Relaxed structures: amorphous SiO2/HfO2 with an oxide layer of 75% Ag and 25% La

Each slab has the added oxide between SiO2 below and HfO2 above. Learned potentials melted, quenched and relaxed it. DFT then relaxed only its middle, for up to 12 steps.

A slab (Ag6Hf24La2O102Si24), relaxed in r2SCAN:
158
Lattice="10.5 0 0 0 10.5 0 0 0 29" pbc="T T F"
O 5.676 0.878 5.299
O 5.989 3.707 5.432
O 4.788 8.552 5.515
O 7.83 5.786 5.707
O 5.156 6.067 6.062
Si 5.198 10.013 6.118
Si 5.959 2.256 6.182
Si 6.423 5.077 6.208
O -0.001 6.681 6.154
O 2.629 6.923 6.194
Si 4.192 7.309 6.421
O 2.158 2.069 6.576
O 1.403 4.589 6.571
Si 8.938 6.659 6.562
O 8.448 8.192 6.555
O 8.978 0.225 6.79
O 7.445 2.252 6.805
O 3.774 10.405 6.788
Si 1.363 6.176 6.894
O 10.113 2.678 7.097
O 6.44 9.789 7.14
O 4.737 2.256 7.282
Si 1.163 3.161 7.258
Si 8.029 9.513 7.348
Si 3.377 1.341 7.372
Si 8.837 1.728 7.402
O 6.666 4.734 7.802
O 4.245 7.67 8.019
O 8.926 6.031 8.072
O 1.363 6.406 8.522
O 6.693 7.176 8.643
O 1.645 3.34 8.813
Si 7.486 5.762 8.756
O 2.813 1.052 8.869
O 8.643 1.626 9.01
O 8.263 9.516 8.958
Si 5.213 7.354 9.259
Si 2.143 2.175 9.837
Si 8.284 0.295 9.972
O 4.694 6.074 10.082
Si 1.047 6.581 10.081
O 7.716 5.38 10.302
O 5.369 8.564 10.332
O 0.592 8.118 10.422
O 10.342 5.582 10.464
O 0.978 1.582 10.744
O 3.309 2.915 10.671
O 6.921 0.73 10.773
O 2.28 6.149 11.054
O 9.293 10.11 11.082
Si 8.954 5.769 11.315
Ag 10.223 3.147 11.441
Si 3.836 6.089 11.464
Si 9.957 8.659 11.46
O 8.93 7.388 11.658
Si 5.278 8.615 11.95
Si 6.048 0.899 12.159
Si 3.828 3.181 12.158
O 4.31 4.749 12.246
O 5.149 2.258 12.339
O 4.215 7.428 12.341
O 4.945 10.172 12.284
O 9.028 4.67 12.472
O 6.614 8.306 12.797
O 0.174 8.956 12.901
Ag 1.046 1.209 12.96
O 2.646 2.957 13.247
Ag 8.127 2.839 13.275
O 7.019 0.941 13.432
O 7.628 6.263 14.134
Si 7.313 7.84 14.192
Si 10.128 9.295 14.392
O 3.168 5.52 14.527
O 8.592 8.811 14.524
O 10.155 0.408 14.607
Hf 1.698 4.209 14.658
O 0.302 5.582 14.667
O 10.292 2.941 14.822
La 5.407 5.412 15.178
Ag 2.188 7.258 15.162
Hf 9.018 5.285 15.489
O 6.342 8.05 15.486
O 0.637 8.701 15.495
La 6.062 1.371 15.592
Si 9.773 1.652 15.675
O 4.554 3.166 15.691
O 7.367 4.055 15.662
Ag 2.48 1.301 15.925
O 8.222 1.601 16.053
O 1.932 3.525 16.474
O 8.721 6.874 16.557
O 0.064 1.417 17.087
Hf 7.648 8.476 17.175
O 9.49 4.131 17.308
O 6.28 10.161 17.335
O 3.303 5.509 17.372
O 2.419 10.104 17.404
O 5.879 4.959 17.503
Hf 4.079 3.695 17.631
Ag 4.325 8.648 17.607
Hf 0.779 8.921 17.554
O 9.346 9.535 17.634
Hf 7.548 3.619 17.852
O 5.753 2.332 17.959
Hf 0.709 3.31 18.137
O 1.269 7.255 18.257
O 2.822 2.391 18.476
O 6.925 7.552 18.632
O 8.053 1.926 18.897
Hf 9.484 0.567 19.142
Hf 6.205 0.666 19.119
Hf 2.415 0.65 19.233
Hf 2.616 6.11 19.152
Hf 5.87 6.033 19.262
O 4.24 7.274 19.378
O 0.564 1.861 19.507
O 1.124 4.641 19.498
O 7.475 4.634 19.54
O 0.778 9.819 19.497
O 4.258 4.584 19.621
O 4.309 10.431 19.552
O 7.768 9.999 19.677
O 2.52 0.598 21.287
O 6.019 0.602 21.288
O 9.512 0.603 21.288
O 2.521 5.848 21.286
O 6.018 5.851 21.286
O 9.512 5.852 21.287
O 2.524 3.322 21.478
O 6.024 3.325 21.484
O 9.524 3.327 21.484
O 2.525 8.573 21.479
O 6.025 8.575 21.484
O 9.523 8.577 21.484
Hf 0.774 4.439 21.77
Hf 4.274 4.44 21.77
Hf 7.773 4.442 21.773
Hf 0.775 9.689 21.771
Hf 4.275 9.689 21.772
Hf 7.773 9.692 21.775
Hf 2.524 1.853 22.87
Hf 6.024 1.854 22.873
Hf 9.523 1.856 22.873
Hf 2.525 7.102 22.869
Hf 6.024 7.102 22.872
Hf 9.523 7.105 22.872
O 0.771 0.56 23.24
O 4.275 0.56 23.243
O 7.769 0.563 23.248
O 0.771 5.81 23.238
O 4.274 5.809 23.242
O 7.769 5.812 23.245
O 0.777 3.001 23.297
O 4.272 3.001 23.297
O 7.775 3.004 23.299
O 0.776 8.25 23.296
O 4.274 8.251 23.298
O 7.775 8.254 23.299

A slab (Ag6Hf24La2O102Si24), relaxed in r2SCAN:
158
Lattice="10.5 0 0 0 10.5 0 0 0 29" pbc="T T F"
O 1.223 1.496 5.432
O 0.797 4.043 5.425
O 8.543 4.627 5.401
O 10.306 6.548 5.423
O 3.434 2.932 5.716
O 5.775 4.204 5.662
O 0.224 9.252 5.76
Si 10.056 5 5.905
Si 1.808 2.898 6.041
Si 1.114 0.074 6.213
Si 7.151 4.893 6.225
O 6.842 6.506 6.257
O 2.092 7.518 6.253
Si 0.482 7.724 6.305
O 2.669 10.062 6.266
Si 4.738 3.371 6.619
O 4.549 8.046 6.563
Si 3.081 8.616 6.901
Si 5.918 7.465 7.194
O 5.706 2.26 7.389
O 10.038 4.964 7.536
O 0.391 0.531 7.581
O 1.788 3.089 7.678
O 7.397 4.171 7.671
O 6.677 8.809 7.676
O 8.363 1.619 7.766
O 4.088 4.281 7.815
O 0.072 7.45 7.88
Si 7.131 2.637 8.156
Si 9.507 0.617 8.389
O 1.87 5.605 8.54
O 5.611 6.534 8.486
O 2.691 8.867 8.466
O 8.942 9.605 8.493
Si 2.647 4.184 8.55
Si 0.286 5.98 8.561
Si 7.537 9.067 9.021
O 6.952 2.739 9.748
O 10.206 0.94 9.887
O 3.088 3.608 9.937
Si 5.535 7.123 10.005
O 7.126 7.757 10.038
O 6.949 10.245 10.012
O 10.343 6.126 10.106
Si 2.828 8.746 10.061
O 4.422 8.31 10.233
O 2.202 10.204 10.478
O 1.984 7.551 10.793
Si 0.99 0.736 10.915
O 5.19 5.927 11.018
Si 7.329 2.922 11.319
Si 0.943 6.413 11.33
O 1.613 2.199 11.37
Si 2.461 3.578 11.4
O 8.835 3.38 11.565
O 1.577 4.927 11.584
Si 6.749 10.421 11.629
O 7.042 1.464 11.998
Ag 8.476 7.196 11.976
O 6.358 3.94 12.123
O 0.429 0.128 12.314
O 3.769 3.81 12.324
Si 5.047 4.857 12.277
O 5.377 9.983 12.328
O 7.866 9.502 12.414
O 0.185 6.838 12.679
Ag 9.665 4.822 13.006
Ag 9.533 2.101 13.219
O 2.87 0.045 13.361
O 4.989 5.71 13.615
Si 1.324 0.321 13.719
Si 8 9.459 14.059
Hf 4.561 10.011 14.143
O 1.08 1.86 14.179
O 8.587 7.963 14.384
O 8.601 0.369 14.532
Ag 1.537 3.951 14.484
O 0.85 9.761 14.803
O 4.795 1.313 15.025
O 2.255 5.888 14.962
O 3.884 8.338 15.006
O 6.588 9.299 14.964
Hf 4.137 6.414 15.271
La 0.696 7.636 15.289
La 7.485 1.972 15.829
O 9.23 3.43 16.147
O 6.084 6.343 16.113
Si 4.316 2.294 16.267
O 5.556 3.392 16.293
Hf 7.48 7.733 16.269
Ag 0.631 1.874 16.368
O 2.938 3.149 16.38
O 9.407 8.316 16.69
O 4.008 5.708 17.239
O 4.368 1.242 17.517
O 8.036 5.975 17.582
O 8.007 0.691 17.699
O 1.465 7.655 17.733
Hf 5.877 4.928 17.805
O 0.654 5.142 17.798
O 0.467 0.264 17.864
Hf 9.29 4.332 17.895
Hf 2.637 4.515 18.096
O 7.292 8.494 18.138
Hf 9.316 9.645 18.147
O 7.346 3.415 18.288
Ag 2.507 9.192 18.655
O 4.523 3.73 18.84
O 2.174 2.799 19.067
O 9.715 2.823 19.156
Hf 0.706 6.729 19.286
Hf 0.732 1.489 19.427
Hf 4.129 1.825 19.389
Hf 7.794 1.765 19.39
Hf 7.867 7.006 19.43
O 9.636 8.177 19.488
O 6.235 5.821 19.628
O 5.978 0.973 19.833
O 2.333 5.638 19.803
O 9.421 5.629 19.798
O 2.573 0.448 19.885
O 9.37 0.41 19.925
O 0.728 1.695 21.52
O 4.235 1.691 21.515
O 7.74 1.692 21.515
O 0.738 6.947 21.529
O 4.244 6.946 21.52
O 7.739 6.944 21.524
O 0.736 4.421 21.718
O 4.239 4.418 21.706
O 7.738 4.417 21.715
O 0.734 9.666 21.721
O 4.235 9.666 21.714
O 7.738 9.664 21.716
Hf 2.485 0.283 22.003
Hf 5.987 0.28 21.997
Hf 9.484 0.284 22.004
Hf 2.489 5.537 22.005
Hf 5.989 5.535 22.003
Hf 9.486 5.536 22.01
Hf 0.734 2.948 23.105
Hf 4.237 2.948 23.097
Hf 7.735 2.944 23.101
Hf 0.736 8.2 23.114
Hf 4.237 8.197 23.107
Hf 7.736 8.196 23.111
O 2.484 1.656 23.471
O 5.987 1.652 23.467
O 9.482 1.653 23.478
O 2.49 4.097 23.526
O 5.983 4.094 23.527
O 9.484 4.095 23.535
O 2.495 6.905 23.479
O 5.987 6.902 23.48
O 9.485 6.904 23.486
O 2.486 9.348 23.535
O 5.986 9.346 23.53
O 9.484 9.347 23.539

A slab (Ag6Hf24La2O102Si24), relaxed in r2SCAN:
158
Lattice="10.5 0 0 0 10.5 0 0 0 29" pbc="T T F"
O 4.267 8.167 5.413
O 4.216 2.88 5.541
O 5.078 5.465 5.466
O 3.462 0.288 5.655
O 1.594 2.156 5.935
O 9.48 2.924 5.853
O 6.843 3.628 5.905
Si 5.203 6.975 6.092
O 1.657 8.867 6.052
Si 3.172 1.799 6.212
Si 5.261 3.991 6.166
O 6.788 7.422 6.194
Si 3.259 9.254 6.163
O 10.28 0.239 6.288
O 8.656 5.58 6.375
O 9.494 8.159 6.424
Si 0.085 1.847 6.484
Si 8.335 3.964 6.48
Si 0.212 9.227 6.775
Si 8.275 7.118 6.856
O 4.516 6.729 7.531
O 3.715 9.208 7.733
O 3.427 1.845 7.823
O 4.916 3.97 7.778
O 0.013 2.103 8.085
O 8.313 3.641 8.06
O 0.502 9.185 8.393
O 8.092 7.309 8.476
Si 3.869 7.798 8.531
Si 4.4 2.756 8.751
Si 9.313 2.744 8.954
Ag 1.356 4.919 8.968
O 2.362 7.375 8.959
O 5.733 1.923 9.146
Si 1.089 8.201 9.506
O 8.299 1.732 9.684
O 10.423 7.066 9.762
O 3.503 3.3 9.939
Si 8.781 7.177 9.97
O 4.627 7.783 9.955
O 10.201 3.566 10.051
Si 6.83 2.075 10.315
O 8.396 5.799 10.701
O 6.609 3.588 10.845
O 2.362 5.42 10.924
O 1.42 8.898 10.896
O 8.579 8.391 11.086
Si 3.002 3.998 11.335
Ag 0.198 0.232 11.377
O 6.53 0.991 11.449
Si 4.891 7.311 11.527
O 5.715 5.934 11.588
Si 0.092 3.186 11.656
Ag 2.92 10.257 11.734
O 1.708 3.122 11.831
O 5.713 8.627 12.063
O 9.799 1.934 12.155
Si 5.949 4.305 12.201
O 4.266 4.11 12.317
Si 8.652 5.395 12.273
O 10.058 4.572 12.388
La 1.256 6.792 12.431
O 4.039 1.275 12.524
O 3.635 7.263 12.567
Si 5.602 1.362 12.746
Si 8.793 8.319 12.744
O 7.372 4.826 13.011
O 9.192 6.762 12.978
O 10.155 9.064 13.218
O 6.078 2.842 13.251
Si 6.036 9.082 13.584
O 7.612 8.685 13.739
O 6.097 0.206 13.809
O 2.212 5.606 14.065
O 1.845 8.38 14.389
O 0.977 0.443 14.485
Si 0.584 9.369 14.602
Hf 3.548 7.104 14.729
O 5.036 8.478 14.659
Ag 3.978 2.723 14.752
Ag 7.753 2.914 14.984
O 1.811 2.93 15.087
Si 0.828 1.704 15.501
O 4.87 5.857 15.528
O 9.87 2.423 15.7
Hf 1.364 4.847 15.729
O 10.147 5.69 15.702
O 10.238 9.108 15.925
Ag 6.667 0.31 16.033
O 5.761 2.518 16.218
O 2.51 6.343 16.53
O 1.032 1.255 17.063
Hf 4.326 5.645 17.38
O 3.462 0.562 17.497
O 8.514 4 17.504
O 8.34 7.557 17.474
O 3.498 3.77 17.564
Hf 9.503 5.9 17.604
O 8.954 0.568 17.704
Hf 4.73 1.991 17.783
Hf 9.93 2.428 17.831
O 0.682 4.32 17.753
Hf 9.74 9.044 17.843
O 4.209 7.55 18.052
O 6.074 10.324 18.187
O 0.395 7.166 18.292
O 6.005 5.481 18.509
O 0.974 9.46 18.754
Hf 2.147 0.568 18.943
La 6.436 7.911 18.912
Hf 2.335 7.725 18.988
O 6.21 2.383 19.114
Hf 2.137 3.845 19.136
Hf 7.334 4.114 19.133
Hf 7.519 0.695 19.15
O 0.86 2.247 19.318
O 2.961 5.75 19.462
O 3.423 2.271 19.591
O 8.696 2.42 19.574
O 8.648 5.653 19.564
O 8.456 9.353 19.556
O 3.301 9.371 19.67
O 2.129 0.571 21.223
O 7.378 0.568 21.224
O 2.128 4.069 21.225
O 7.376 4.07 21.225
O 2.128 7.57 21.223
O 7.379 7.566 21.223
O 4.656 0.57 21.424
O 9.908 0.567 21.423
O 4.656 4.073 21.423
O 9.906 4.064 21.424
O 4.657 7.571 21.421
O 9.907 7.567 21.421
Hf 3.546 2.321 21.708
Hf 8.795 2.316 21.709
Hf 3.545 5.822 21.708
Hf 8.796 5.817 21.708
Hf 3.546 9.319 21.708
Hf 8.797 9.318 21.708
Hf 0.884 0.566 22.811
Hf 6.131 0.568 22.811
Hf 0.882 4.065 22.811
Hf 6.131 4.07 22.812
Hf 0.881 7.566 22.809
Hf 6.134 7.568 22.81
O 2.18 2.317 23.181
O 4.986 2.322 23.236
O 7.426 2.318 23.18
O 10.238 2.315 23.236
O 2.18 5.82 23.182
O 4.989 5.822 23.235
O 7.43 5.821 23.183
O 10.239 5.816 23.233
O 2.18 9.318 23.181
O 4.988 9.319 23.235
O 7.428 9.321 23.18
O 10.238 9.316 23.235

A slab (Ag6Hf24La2O102Si24), relaxed in r2SCAN:
158
Lattice="10.5 0 0 0 10.5 0 0 0 29" pbc="T T F"
O 6.141 0.869 5.451
O 5.346 5.989 5.629
O 4.824 8.987 5.572
O 8.602 1.873 5.738
O 6.362 3.542 5.678
O 3.577 0.885 6.072
Si 7.016 2.098 6.078
Si 4.957 0.007 6.179
O 0.947 1.643 6.212
O 10.083 3.88 6.201
Si 5.143 7.518 6.239
O 1.465 5.712 6.306
O 9.335 6.486 6.262
Si 9.977 2.309 6.547
Si 5.979 4.816 6.608
O 6.708 7.78 6.72
Si 10.425 5.354 6.758
Si 2.174 0.802 6.892
O 1.809 9.721 6.864
Si 7.979 6.825 7.138
O 3.753 7.246 7.102
O 7.331 5.355 7.327
Si 2.366 6.455 7.456
O 6.782 2.084 7.691
O 5.356 10.391 7.777
O 5.014 4.557 7.888
O 1.222 7.476 8.002
O 9.706 1.882 8.093
Si 1.21 9.049 8.211
O 10.347 5.186 8.373
Si 6.513 0.741 8.548
O 2.41 1.189 8.488
O 8.545 7.534 8.457
O 10.334 9.829 8.487
O 2.702 5.34 8.583
O 7.905 10.429 8.566
Si 9.359 0.531 8.928
Si 4.13 4.897 9.204
O 2.207 9.389 9.503
Si 2.407 0.471 9.928
O 6.069 1.384 9.958
O 4.15 3.472 10.047
Si 10.428 5.346 10.022
Si 8.343 7.252 10.03
O 4.517 6.152 10.165
O 6.775 7.261 10.343
O 8.9 5.792 10.388
O 9.259 0.96 10.472
O 0.999 6.44 10.498
O 3.751 0.828 10.68
Si 4.801 2.074 10.743
O 9.111 8.366 10.898
O 1.255 0.861 10.954
O 0.102 4.02 10.997
Ag 2.893 7.783 10.979
Si 5.64 6.63 11.286
Si 10.324 0.871 11.687
Ag 7.245 2.941 12.064
O 5.183 2.378 12.245
O 5.934 5.388 12.205
O 5.121 7.954 12.162
Si 8.994 8.839 12.455
Si 10.139 3.704 12.554
Ag 3.542 4.244 12.59
Ag 1.13 6.598 12.563
O 7.435 9.303 12.64
O 10.041 10.069 12.562
O 10.203 2.094 12.689
O 8.7 4.217 13.006
Si 6.153 8.57 13.339
O 9.489 7.772 13.528
O 0.797 4.197 13.629
O 6.695 7.312 14.187
La 6.643 4.967 14.372
O 5.526 9.437 14.539
O 4.363 4.181 14.649
Ag 4.435 0.737 14.694
O 1.283 6.536 14.703
Si 0.802 4.999 15.054
O 2.95 2.063 15.421
Hf 10.208 7.694 15.455
Si 3.453 3.546 15.811
O 9.895 5.17 15.802
O 0.245 9.458 15.861
O 1.986 4.439 16.064
O 5.751 6.012 16.189
O 8.427 7.269 16.203
Hf 6.358 7.939 16.232
La 1.871 0.306 16.896
Ag 9.02 0.448 17.131
O 4.155 3.739 17.273
O 4.665 8.795 17.257
O 7.204 9.417 17.419
O 0.335 1.793 17.469
O 0.328 7.047 17.533
O 6.902 1.584 17.569
Hf 8.899 5.819 17.732
O 3.887 1.084 17.814
O 3.587 6.389 17.85
O 7.494 4.392 17.968
Hf 5.597 0.111 18.06
Hf 1.779 5.523 18.121
O 6.988 6.925 18.085
Hf 5.451 5.396 18.151
O 10.363 4.578 18.478
O 2.061 9.131 18.762
Hf 7.168 2.724 19.148
O 2.214 3.926 19.149
Hf 3.851 8.043 19.106
Hf 3.775 2.591 19.186
Hf 0.371 2.706 19.197
O 9.25 9.392 19.231
Hf 0.341 8.227 19.287
Hf 7.498 8.408 19.328
O 5.419 3.876 19.459
O 9.053 6.817 19.594
O 5.593 9.252 19.581
O 5.564 1.397 19.737
O 2.001 1.504 19.721
O 8.996 1.968 19.678
O 1.877 6.728 19.735
O 5.239 6.628 19.76
O 0.251 2.682 21.363
O 3.745 2.685 21.361
O 7.253 2.682 21.36
O 0.25 7.931 21.358
O 3.745 7.934 21.358
O 7.253 7.932 21.355
O 7.255 5.406 21.547
O 0.254 0.155 21.553
O 3.753 0.159 21.552
O 7.254 0.157 21.554
O 0.256 5.404 21.554
O 3.753 5.408 21.553
Hf 2.003 1.276 21.846
Hf 5.504 1.274 21.844
Hf 9.005 1.273 21.845
Hf 2.003 6.525 21.844
Hf 5.505 6.524 21.839
Hf 9.005 6.523 21.841
Hf 0.254 3.938 22.947
Hf 3.753 3.941 22.944
Hf 7.255 3.94 22.941
Hf 0.253 9.187 22.943
Hf 3.752 9.19 22.942
Hf 7.254 9.186 22.941
O 2.002 2.649 23.317
O 5.502 2.649 23.312
O 9.004 2.646 23.316
O 2.001 7.898 23.314
O 5.503 7.898 23.307
O 9.003 7.895 23.31
O 2.006 5.091 23.374
O 5.506 5.09 23.368
O 9.002 5.089 23.37
O 2.004 10.34 23.372
O 5.503 10.338 23.371
O 9.004 10.336 23.372

A slab (Ag6Hf24La2O102Si24), relaxed in r2SCAN:
158
Lattice="10.5 0 0 0 10.5 0 0 0 29" pbc="T T F"
O 1.266 4.502 5.338
O 0.423 7.21 5.446
O 9.204 5.132 5.514
O 2.024 1.841 5.663
O 6.231 4.824 5.702
O 1.295 9.807 5.731
O 7.524 7.031 5.771
Si 0.225 5.643 5.902
O 9.134 9.117 5.886
O 6.347 9.361 5.852
O 3.734 3.728 6.046
Si 7.704 5.474 6.109
Si 2.143 3.384 6.167
Si 0.193 8.676 6.171
Si 7.675 8.526 6.333
O 3.873 10.435 6.255
Si 2.305 0.413 6.396
Si 4.957 4.532 6.731
Si 5.14 9.681 6.928
O 4.251 5.845 7.369
O 0.579 5.734 7.496
O 1.551 3.405 7.708
O 7.866 5.01 7.658
O 4.654 8.32 7.667
O 0.396 8.59 7.763
O 5.615 3.677 7.948
O 2.048 0.667 7.98
O 7.579 8.41 7.958
O 5.914 10.472 8.129
O 7.849 2.363 8.397
Si 7.139 3.821 8.477
Si 4.088 7.032 8.457
Si 1.022 4.642 8.62
O 2.556 7.418 8.807
Si 7.001 9.549 8.953
Si 1.189 8.236 9.111
O 8.23 10.498 9.431
Si 2.055 0.562 9.637
O 10.217 4.758 9.616
Si 7.721 1.509 9.784
O 2.205 4.885 9.77
O 4.811 6.609 9.843
O 0.014 7.477 9.922
O 7.095 4.238 10.023
O 1.626 9.482 10.009
O 3.621 0.746 10.091
O 6.169 1.466 10.187
Ag 4.302 3.712 10.158
O 6.258 8.869 10.181
O 0.938 1.326 10.431
Si 10.066 6.081 10.594
O 8.665 1.996 10.97
O 8.53 6.228 11.03
Si 4.843 1.158 11.107
Si 7.473 5.041 11.383
Si 2.048 5.076 11.449
Si 4.83 6.53 11.49
O 0.708 5.961 11.753
Si 6.286 9.147 11.797
O 6.053 5.571 11.889
O 3.36 5.951 11.905
La 10.085 10.346 11.893
O 4.557 2.456 11.968
O 1.814 3.672 12.129
O 5.267 10.416 12.084
O 5.189 7.922 12.271
O 7.769 9.276 12.29
O 8.22 4.127 12.46
Si 8.533 2.532 12.556
O 10.115 2.208 12.907
O 7.438 1.688 13.268
Si 1.007 2.989 13.416
O 0.882 9.914 13.604
Ag 1.588 7.825 13.762
O 2.079 2.014 14.064
Ag 4.169 8.909 14.166
O 0.41 4.187 14.298
La 5.273 2.043 14.351
O 5.312 4.557 14.54
O 3.663 0.138 15.138
Hf 1.627 0.389 15.274
O 0.28 6.994 15.257
O 2.828 5.46 15.408
Si 4.251 4.723 15.724
Ag 7.492 4.761 15.716
O 0.026 1.505 15.779
O 6.896 2.523 15.922
Hf 0.812 5.217 15.921
O 3.9 3.172 16.179
Ag 3.472 7.624 16.73
O 1.153 9.391 16.755
O 4.933 5.552 17.015
O 9.303 5.649 16.991
Ag 6.657 7.197 17.067
Hf 10.427 7.833 17.121
O 8.552 8.381 17.286
O 1.998 1.184 17.448
O 5.303 0.699 17.478
O 8.716 0.613 17.604
Hf 10.39 1.974 17.642
O 0.828 3.861 17.594
O 1.472 6.464 17.559
Hf 7.086 1.869 17.723
Hf 3.79 2.081 17.889
O 8.703 3.128 18.313
O 5.681 3.109 18.53
O 3.445 8.954 18.546
Hf 8.745 5.023 18.821
Hf 1.711 10.031 18.823
O 3.267 3.714 18.922
Hf 8.501 9.641 18.947
Hf 5.054 4.921 19.001
Hf 1.772 5.111 19.008
O 6.686 8.66 18.982
O 0.004 8.839 18.987
Hf 5.159 9.878 19.05
O 6.938 5.743 19.324
O 0.207 0.957 19.394
O 6.957 0.666 19.519
O 3.49 0.816 19.523
O 10.404 5.855 19.529
O 3.476 6.142 19.5
O 1.702 4.821 21.115
O 5.206 4.813 21.118
O 8.702 4.816 21.115
O 1.697 10.067 21.114
O 5.204 10.063 21.12
O 8.694 10.066 21.118
O 1.703 2.091 21.316
O 5.203 2.088 21.323
O 8.701 2.092 21.319
O 1.701 7.343 21.3
O 5.2 7.337 21.308
O 8.698 7.341 21.304
Hf 3.451 0.977 21.61
Hf 6.952 0.974 21.611
Hf 10.45 0.977 21.604
Hf 3.448 6.224 21.598
Hf 6.95 6.222 21.598
Hf 10.449 6.226 21.593
Hf 1.703 3.563 22.7
Hf 5.204 3.559 22.705
Hf 8.704 3.562 22.703
Hf 1.699 8.807 22.694
Hf 5.201 8.805 22.698
Hf 8.699 8.806 22.697
O 3.452 2.411 23.137
O 6.954 2.409 23.139
O 10.454 2.411 23.131
O 6.955 4.849 23.073
O 3.45 4.85 23.07
O 10.452 4.852 23.066
O 3.447 7.655 23.124
O 6.949 7.653 23.125
O 10.45 7.656 23.12
O 3.445 10.095 23.072
O 6.948 10.094 23.078
O 10.446 10.096 23.069

A slab (Ag6Hf24La2O102Si24), relaxed in r2SCAN:
158
Lattice="10.5 0 0 0 10.5 0 0 0 29" pbc="T T F"
O 4.432 2.27 5.291
O 1.666 3.479 5.408
O 6.175 0.134 5.577
O 9.395 3.806 5.636
O 7.003 2.709 5.709
Si 5.783 1.675 6.018
Si 3.135 2.977 6.024
O 8.606 9.774 5.96
O 6.801 7.912 6.233
O 7.207 5.324 6.251
O 0.163 8.031 6.283
Si 0.353 3.848 6.36
Si 7.929 3.869 6.362
Si 7.053 9.508 6.403
O 0.58 0.2 6.517
O 3.737 4.37 6.589
O 2.503 6.864 6.736
Si 10.016 9.482 6.7
O 2.725 1.775 7.03
O 0.433 5.36 6.976
Si 6.63 6.561 7.138
Si 0.928 6.899 7.189
Si 3.577 5.791 7.335
O 5.041 6.431 7.427
Si 1.262 1.297 7.519
O 0.365 2.667 7.506
O 5.627 1.62 7.653
O 8.175 3.65 7.949
O 6.676 9.743 7.976
O 9.646 9.429 8.268
O 7.392 6.573 8.583
Si 6.426 0.661 8.71
O 0.65 7.372 8.745
O 2.892 5.455 8.767
O 1.536 0.612 8.948
O 7.923 1.244 8.973
Si 8.207 2.805 9.33
Si 10.27 8.523 9.477
O 5.597 0.382 10.046
Si 6.474 6.901 9.955
O 9.618 2.826 10.111
O 6.864 3.366 10.117
O 5.343 5.623 10.094
O 5.529 8.221 10.112
Si 3.627 5.337 10.227
Si 1.755 0.006 10.415
O 9.072 8.002 10.407
O 0.723 9.284 10.519
O 3.268 9.92 10.554
O 4.102 3.822 10.742
Si 4.861 9.622 10.773
Si 5.772 4.126 11.021
O 7.371 6.388 11.167
O 1.214 1.232 11.336
O 3.017 6.326 11.287
Si 10.37 2.227 11.471
O 9.999 5.874 11.677
Si 8.823 6.98 11.667
O 0.602 3.511 12.132
O 9.202 1.49 12.28
O 5.211 9.63 12.314
O 6.098 4.238 12.54
Ag 3.482 2.414 12.566
Si 0.17 4.914 12.859
Si 2.663 6.746 12.894
Ag 8.715 9.842 12.924
O 2.021 8.2 13.046
O 8.541 7.651 13.082
O 1.607 5.56 13.301
Ag 6.441 2.359 13.413
O 4.102 6.643 13.663
Si 4.982 10.314 13.81
O 3.655 0.748 13.901
O 9.609 4.683 14.007
Ag 0.281 7.931 14.219
O 6.399 0.448 14.251
Ag 9.658 1.502 14.32
O 4.543 9.078 14.757
La 8.026 5.961 15.142
Si 4.449 7.461 15.068
La 2.14 9.829 15.57
O 5.894 7.04 15.668
Ag 8.116 10.014 15.668
O 9.594 7.373 15.799
O 3.042 7.452 15.878
O 10.294 1.058 16.144
O 1.967 0.508 17.43
O 8.039 3.352 17.431
O 8.011 6.068 17.519
O 1.136 8.614 17.465
O 4.648 3.361 17.611
O 8.012 8.597 17.579
O 7.953 0.848 17.684
O 4.713 0.884 17.677
O 1.156 3.099 17.684
O 1.097 6.079 17.73
O 4.583 8.624 17.659
Hf 9.733 2.157 17.763
O 4.569 6.115 17.765
Hf 9.891 7.415 17.845
Hf 2.853 7.324 17.992
Hf 6.261 7.435 17.955
Hf 2.99 2.191 18.069
Hf 6.346 2.171 18.068
Hf 8.113 4.782 19.124
Hf 1.187 10.001 19.1
Hf 1.084 4.667 19.159
Hf 4.617 4.754 19.197
Hf 4.608 9.998 19.168
Hf 8.101 9.959 19.154
O 9.793 3.646 19.293
O 9.898 8.903 19.276
O 10.004 0.925 19.39
O 2.827 8.843 19.424
O 6.352 8.882 19.433
O 2.884 3.629 19.481
O 6.404 3.625 19.454
O 6.393 6.173 19.594
O 9.764 6.171 19.559
O 2.895 0.925 19.671
O 6.362 0.911 19.663
O 2.852 6.108 19.651
O 1.12 5.006 21.283
O 4.619 5.009 21.281
O 8.129 5.007 21.282
O 1.121 10.256 21.282
O 4.622 10.26 21.282
O 8.129 10.256 21.282
O 1.12 2.284 21.478
O 4.617 2.287 21.475
O 8.118 2.284 21.48
O 1.117 7.534 21.481
O 4.617 7.536 21.478
O 8.114 7.533 21.48
Hf 2.868 1.173 21.765
Hf 6.367 1.174 21.766
Hf 9.869 1.171 21.765
Hf 2.866 6.423 21.767
Hf 6.365 6.423 21.768
Hf 9.866 6.421 21.768
Hf 1.12 3.758 22.867
Hf 4.618 3.759 22.865
Hf 8.121 3.758 22.866
Hf 1.118 9.008 22.867
Hf 4.618 9.009 22.867
Hf 8.118 9.007 22.867
O 2.868 5.054 23.24
O 6.369 5.052 23.237
O 9.87 5.052 23.242
O 2.867 10.303 23.238
O 6.37 10.303 23.236
O 9.87 10.301 23.24
O 2.87 2.612 23.291
O 6.366 2.613 23.291
O 9.87 2.612 23.289
O 2.868 7.863 23.293
O 6.364 7.862 23.295
O 9.865 7.861 23.292
